Relaxed crystal structures

TlSb4F13 (I-4), relaxed in r2SCAN+rVV10:
{"group": "I-4", "cell": {"a": 9.37, "c": 6.524}, "sites": [["Tl", "2a", 0, 0, 0], ["Sb", "8g", 0.0255, 0.3, 0.4968], ["F", "2c", 0, 0.5, 0.25], ["F", "8g", 0.075, 0.8518, 0.6548], ["F", "8g", 0.08, 0.3656, 0.9034], ["F", "8g", 0.1009, 0.7659, 0.2782]]}

TlBe2F5 (P321), relaxed in r2SCAN+rVV10:
{"group": "P321", "cell": {"a": 4.637, "c": 5.881}, "sites": [["Tl", "1b", 0, 0, 0.5], ["Be", "2d", "1/3", "2/3", 0.0966], ["F", "2d", "1/3", "2/3", 0.3509], ["F", "3e", 0.3743, 0, 0]]}

TlBe2F5 (P31m), relaxed in r2SCAN+rVV10:
{"group": "P31m", "cell": {"a": 4.871, "c": 5.019}, "sites": [["Tl", "1a", 0, 0, 0.498], ["Be", "2b", "1/3", "2/3", 0.0469], ["F", "2b", "1/3", "2/3", 0.3423], ["F", "3c", 0.4196, 0, -0.0708]]}

Pt3Tl2Sb (P-6m2), relaxed in r2SCAN+rVV10:
{"group": "P-6m2", "cell": {"a": 5.71, "c": 4.544}, "sites": [["Tl", "1a", 0, 0, 0], ["Pt", "3j", 0.4981, 0.5019, 0], ["Sb", "1d", "1/3", "2/3", 0.5], ["Tl", "1f", "2/3", "1/3", 0.5]]}

BeSbF5 (P-1), relaxed in r2SCAN+rVV10:
{"group": "P-1", "cell": {"a": 6.494, "b": 6.5, "c": 4.645, "alpha": 101.03, "beta": 104.7, "gamma": 80.45}, "sites": [["Be", "2i", 0.2905, 0.7734, 0.001], ["Sb", "2i", 0.2394, 0.3154, 0.2869], ["F", "2i", 0.1142, 0.3079, 0.8638], ["F", "2i", 0.3633, 0.6054, 0.2094], ["F", "2i", 0.5233, 0.1988, 0.1407], ["F", "2i", 0.2343, 0.9892, 0.203], ["F", "2i", 0.8996, 0.2838, 0.2609]]}

Be3SbF9 (R3), relaxed in r2SCAN+rVV10:
{"group": "R3", "cell": {"a": 6.323, "c": 14.995}, "sites": [["Sb", "3a", "1/3", "2/3", 0.1615], ["Be", "9b", 0.2375, 0.9575, -0.0171], ["F", "9b", 0.2431, 0.207, -0.011], ["F", "9b", 0.3671, 0.9243, 0.0677], ["F", "9b", 0.3707, 0.9646, 0.8985]]}

BeF2 (P-62c), relaxed in r2SCAN+rVV10:
{"group": "P-62c", "cell": {"a": 6.7, "c": 5.09}, "sites": [["Be", "6h", 0.3994, 0.1175, 0.25], ["F", "6h", 0.9007, 0.5233, 0.25], ["F", "6g", 0.2592, 0, 0]]}

TlBe2F5 (R3), relaxed in r2SCAN+rVV10:
{"group": "R3", "cell": {"a": 4.832, "c": 16.781}, "sites": [["Tl", "3a", 0, 0, 0.1687], ["Be", "3a", 0, 0, 0.6989], ["Be", "3a", 0, 0, 0.3681], ["F", "3a", 0, 0, 0.7877], ["F", "3a", 0, 0, 0.4565], ["F", "9b", 0.4123, -0.0018, -0.0017]]}

Tl2Ni3F8 (R-3m), relaxed in r2SCAN+rVV10:
{"group": "R-3m", "cell": {"a": 6.086, "c": 18.997}, "sites": [["Ni", "9e", 0.5, 0, 0], ["Tl", "6c", 0, 0, 0.1422], ["F", "6c", 0, 0, 0.3896], ["F", "18h", 0.819, 0.181, 0.0551]]}
